Relaxed structures from a DFT study of these cases:
- cleavage on the (010) plane of HfO2 (P21/c); baddeleyite structure, axes a < b < c, β = 100°
- the (010) surface of HfO2 (P21/c); baddeleyite structure, axes a < b < c, β = 100°, cut between atomic planes 0.08 Å apart, with O outermost on both sides

They can include metastable forms, forms that only their symmetry keeps from distorting, and reference structures, such as a clean host or a free molecule. Many lattices were held, and may come from another functional. Learned potentials proposed many of the starting structures, and made any amorphous part.

A slab (12 Hf and 24 O atoms), relaxed in r2SCAN with the first 8 atoms held:
36
Lattice="5.1086 0 0 0.8726 5.2083 0 0 0 28.9" pbc="T T F"
Hf 4.313 3.687 12.954
Hf 1.668 1.522 13.388
O 0.937 3.426 14.02
O 3.676 5.102 14.425
O 3.24 2.498 14.507
O 0.501 0.822 14.912
Hf 2.104 4.126 15.544
Hf 3.877 1.083 15.978
O 5.457 2.277 7.028
O 3.29 4.836 6.988
Hf 1.387 0.948 8.059
Hf 4.359 3.568 8.051
O 5.882 4.841 8.748
O 2.89 2.237 8.907
O 3.321 4.861 9.581
O 5.448 2.211 9.678
Hf 1.781 3.623 10.223
Hf 3.861 1.016 10.725
O 5.578 4.49 11.441
O 2.806 2.675 11.703
O 2.458 0.174 12.046
O 5.065 1.799 12.283
O 5.502 4.403 16.649
O 2.894 2.779 16.886
O 2.37 0.071 17.229
O 5.142 1.885 17.491
Hf 4.297 3.62 18.207
Hf 1.344 1.019 18.709
O 5.884 4.815 19.254
O 2.885 2.257 19.351
O 3.326 4.841 20.025
O 5.446 2.237 20.184
Hf 3.923 0.964 20.881
Hf 1.823 3.552 20.873
O 2.853 2.232 21.944
O 5.894 4.881 21.904

A slab (12 Hf and 24 O atoms), relaxed in r2SCAN with the first 8 atoms held:
36
Lattice="5.1086 0 0 0.8726 5.2083 0 0 0 28" pbc="T T F"
Hf 2.104 4.126 12.467
Hf 3.877 1.083 12.901
O 5.48 4.386 13.533
O 2.742 2.71 13.938
O 2.305 0.106 14.02
O 5.044 1.782 14.425
Hf 4.313 3.687 15.057
Hf 1.668 1.522 15.491
O 3.138 2.692 6.506
O 0.437 0.594 6.551
Hf 2.095 4.15 7.411
Hf 3.998 1.235 7.592
O 5.386 4.195 8.226
O 2.366 0.186 8.64
O 2.687 2.827 8.982
O 5.036 1.73 9.223
Hf 4.326 3.692 9.879
Hf 1.691 1.536 10.293
O 0.905 3.385 10.983
O 3.654 5.117 11.276
O 3.249 2.501 11.474
O 0.492 0.805 11.823
O 0.928 3.409 16.135
O 3.685 5.105 16.484
O 3.217 2.513 16.682
O 0.469 0.781 16.975
Hf 2.127 4.14 17.665
Hf 3.89 1.088 18.079
O 5.473 4.334 18.735
O 2.251 0.222 18.976
O 2.802 2.791 19.318
O 4.95 1.591 19.732
Hf 4.434 3.839 20.366
Hf 1.658 1.546 20.547
O 0.873 3.198 21.407
O 2.702 0.088 21.452

A slab (12 Hf and 24 O atoms), relaxed in r2SCAN with the first 9 atoms held:
36
Lattice="5.1086 0 0 0.8726 5.2083 0 0 0 28.5" pbc="T T F"
O 5.044 1.782 12.322
Hf 4.313 3.687 12.954
Hf 1.668 1.522 13.388
O 0.937 3.426 14.02
O 3.676 5.102 14.425
O 3.24 2.498 14.507
O 0.501 0.822 14.912
Hf 2.104 4.126 15.544
Hf 3.877 1.083 15.978
O 5.097 1.998 7.043
O 3.27 5.111 6.992
Hf 4.317 3.657 7.899
Hf 1.543 1.362 8.079
O 1.029 3.611 8.709
O 3.175 2.417 9.133
O 3.725 4.988 9.466
O 0.504 0.871 9.713
Hf 2.089 4.116 10.365
Hf 3.85 1.064 10.782
O 5.506 4.417 11.463
O 2.762 2.693 11.765
O 2.291 0.1 11.958
O 5.492 4.377 16.598
O 2.736 2.699 17.023
O 2.298 0.111 17.075
O 5.05 1.75 17.532
Hf 4.348 3.698 18.114
Hf 1.626 1.541 18.62
O 0.918 3.388 19.315
O 3.713 5.193 19.492
O 3.313 2.536 19.57
O 0.561 0.704 20.446
Hf 2.432 3.997 20.825
Hf 3.75 1.077 21.082
O 2.58 2.416 21.974
O 3.911 4.743 21.964

A slab (12 Hf and 24 O atoms), relaxed in r2SCAN with the first 8 atoms held:
36
Lattice="5.1086 0 0 0.8726 5.2083 0 0 0 28" pbc="T T F"
Hf 2.104 4.126 12.467
Hf 3.877 1.083 12.901
O 5.48 4.386 13.533
O 2.742 2.71 13.938
O 2.305 0.106 14.02
O 5.044 1.782 14.425
Hf 4.313 3.687 15.057
Hf 1.668 1.522 15.491
O 3.142 2.696 6.506
O 0.442 0.599 6.553
Hf 2.097 4.152 7.412
Hf 4 1.238 7.593
O 5.388 4.199 8.225
O 2.369 0.188 8.643
O 2.691 2.827 8.981
O 5.039 1.732 9.224
Hf 4.327 3.694 9.879
Hf 1.693 1.537 10.294
O 0.909 3.388 10.98
O 3.655 5.118 11.278
O 3.252 2.502 11.472
O 0.495 0.81 11.826
O 0.926 3.435 16.112
O 3.682 5.113 16.537
O 3.248 2.492 16.587
O 0.496 0.853 17.047
Hf 2.07 4.112 17.628
Hf 3.919 1.06 18.132
O 5.501 4.422 18.828
O 2.707 2.616 19.005
O 2.234 0.065 19.084
O 4.983 1.896 19.968
Hf 3.984 3.812 20.341
Hf 1.795 1.525 20.594
O 2.961 0.185 21.489
O 2.499 3.071 21.475

A slab (12 Hf and 24 O atoms), relaxed in r2SCAN with the first 8 atoms held:
36
Lattice="5.1086 0 0 0.8726 5.2083 0 0 0 28" pbc="T T F"
Hf 2.104 4.126 12.467
Hf 3.877 1.083 12.901
O 5.48 4.386 13.533
O 2.742 2.71 13.938
O 2.305 0.106 14.02
O 5.044 1.782 14.424
Hf 4.313 3.687 15.057
Hf 1.668 1.522 15.491
O 2.948 2.542 6.62
O 5.944 5.122 6.632
Hf 4.008 1.221 7.674
Hf 1.906 3.838 7.679
O 5.508 2.551 8.451
O 3.387 5.124 8.488
O 2.993 2.5 9.196
O 5.063 0.037 9.26
Hf 4.432 3.772 10.044
Hf 1.436 1.291 10.062
O 1.03 3.143 10.961
O 2.741 0.075 11.204
O 3.584 2.764 11.654
O 0.428 0.716 11.766
O 0.865 3.321 16.191
O 3.148 0.16 16.303
O 3.178 2.679 16.753
O 0.593 0.539 16.996
Hf 3.996 1.168 17.914
Hf 1.872 3.895 17.896
O 5.499 2.641 18.698
O 3.43 5.104 18.761
O 2.95 2.52 19.47
O 5.944 5.155 19.507
Hf 1.47 1.234 20.279
Hf 4.444 3.825 20.283
O 5.508 2.518 21.326
O 3.384 5.146 21.337
